Relaxed surfaces of Th4Si3S (Cmmm)

Miller indices refer to the conventional cell with roughly a = 8.5 Å, b = 12.0 Å, c = 4.2 Å. A slab's termination, or an adsorbate's site, needn't be the most stable one. Unless it was free, the lattice is the bulk crystal's, which may come from another functional.

A (201) slab (3 S, 9 Si and 12 Th atoms), relaxed in RPBE:
24
Lattice="8.4885 0 0 0.0166 8.4885 0 0 0 21.6739" pbc="T T F"
Si 5.329 1.055 7.744
Si 1.066 5.327 7.744
Si 5.336 5.326 7.739
S 1.069 1.066 7.821
Th 3.216 3.21 7.97
Th 7.431 3.201 7.959
Th 3.216 7.425 7.959
Th 7.437 7.423 8.031
Th 5.288 1.066 10.837
Si 3.182 3.176 10.837
Si 7.427 3.176 10.837
Th 1.077 5.286 10.837
Th 5.298 5.287 10.811
Si 3.191 7.42 10.837
S 7.435 7.42 10.837
Th 1.067 1.065 10.863
Th 7.433 7.418 13.643
Th 3.148 3.142 13.704
Th 7.422 3.151 13.715
Th 3.166 7.416 13.715
Si 1.029 1.027 13.935
Si 5.299 1.025 13.93
Si 1.036 5.297 13.93
S 5.296 5.286 13.853

A (201) slab with N added as an adsorbate (1 N, 3 S, 9 Si and 12 Th atoms), relaxed in RPBE with the first 16 atoms held:
25
Lattice="8.4885 0 0 0.0166 8.4885 0 0 0 21.6739" pbc="T T F"
Si 5.329 1.055 6.494
Si 1.066 5.327 6.494
Si 5.336 5.326 6.489
S 1.069 1.066 6.571
Th 3.216 3.21 6.72
Th 7.431 3.201 6.709
Th 3.216 7.425 6.709
Th 7.437 7.423 6.781
Th 1.067 1.065 9.613
Th 5.288 1.066 9.587
Si 3.182 3.176 9.587
Si 7.427 3.176 9.587
Th 1.077 5.286 9.587
Th 5.298 5.287 9.561
Si 3.191 7.42 9.587
S 7.435 7.42 9.587
Th 7.407 7.328 12.383
Si 5.496 1.021 12.549
Th 7.392 3.231 12.458
Th 3.124 2.986 12.582
S 5.249 5.285 12.627
Th 3.144 7.555 12.595
Si 1.051 5.288 12.677
Si 0.841 1.02 12.769
N 2.505 1.025 13.488

A (010) slab (2 S, 6 Si and 8 Th atoms), relaxed in RPBE with the first 8 atoms held:
16
Lattice="4.2625 0 0 0 8.4685 0 0 0 24.6251" pbc="T T F"
Si 0 2.091 6.535
Si 0 6.377 6.535
Th 2.131 0 6.726
Th 2.131 4.234 6.685
S 2.131 0 9.569
Th 0 2.149 9.569
Si 2.131 4.234 9.569
Th 0 6.319 9.569
Si 0 2.117 12.548
Si 0 6.351 12.548
Th 2.131 0 12.579
Th 2.131 4.234 12.564
Th 0 2.07 15.402
Th 0 6.399 15.402
S 2.131 4.234 15.619
Si 2.131 0 15.693

A (010) slab with N added as an adsorbate (1 N, 4 S, 12 Si and 16 Th atoms), relaxed in RPBE with the first 16 atoms held:
33
Lattice="-8.525 0 0 -4.2625 -8.4685 0 0 0 24.6251" pbc="T T F"
Si -8.525 -6.377 6.535
Si -4.263 -6.377 6.535
Si -8.525 -2.091 6.535
Si -4.263 -2.091 6.535
Th -6.394 -4.234 6.685
Th -2.131 -4.234 6.685
Th -6.394 0 6.726
Th -2.131 0 6.726
Th -8.525 -6.319 9.569
Th -4.263 -6.319 9.569
Si -6.394 -4.234 9.569
Si -2.131 -4.234 9.569
Th -8.525 -2.149 9.569
Th -4.263 -2.149 9.569
S -6.394 0 9.569
S -2.131 0 9.569
Si -4.288 -6.321 12.513
Si -8.55 -2.147 12.513
Th -2.157 0 12.547
Si -8.512 -6.35 12.566
Th -10.657 -4.254 12.554
Th -6.394 -4.215 12.554
Si -4.25 -2.119 12.566
Th -6.42 0 12.729
N -7.541 0 14.799
Th -4.159 -6.478 15.398
Th -8.386 -6.32 15.424
Th -4.123 -2.15 15.424
Th -8.421 -1.991 15.398
S -10.552 -4.223 15.603
S -6.289 -4.246 15.603
Si -2.145 0 15.774
Si -6.091 -0.001 15.983

A (010) slab with N added as an adsorbate (1 N, 4 S, 12 Si and 16 Th atoms), relaxed in RPBE with the first 16 atoms held:
33
Lattice="-8.525 0 0 -4.2625 -8.4685 0 0 0 24.6251" pbc="T T F"
Si -8.525 -6.377 6.535
Si -4.263 -6.377 6.535
Si -8.525 -2.091 6.535
Si -4.263 -2.091 6.535
Th -6.394 -4.234 6.685
Th -2.131 -4.234 6.685
Th -6.394 0 6.726
Th -2.131 0 6.726
Th -8.525 -6.319 9.569
Th -4.263 -6.319 9.569
Si -6.394 -4.234 9.569
Si -2.131 -4.234 9.569
Th -8.525 -2.149 9.569
Th -4.263 -2.149 9.569
S -6.394 0 9.569
S -2.131 0 9.569
Si -8.511 -6.347 12.526
Th -10.651 -4.245 12.549
Th -6.389 -4.224 12.549
Si -4.248 -2.121 12.526
Si -4.263 -6.356 12.591
Si -8.526 -2.113 12.591
Th -6.384 0 12.566
Th -2.127 0 12.554
Th -8.541 -6.311 15.373
Th -4.278 -2.157 15.374
Th -4.25 -6.542 15.539
Th -8.513 -1.927 15.539
S -6.399 -4.231 15.642
S -2.137 -4.238 15.642
Si -6.187 0 15.575
Si -2.319 0 15.748
N -0.632 0 16.451
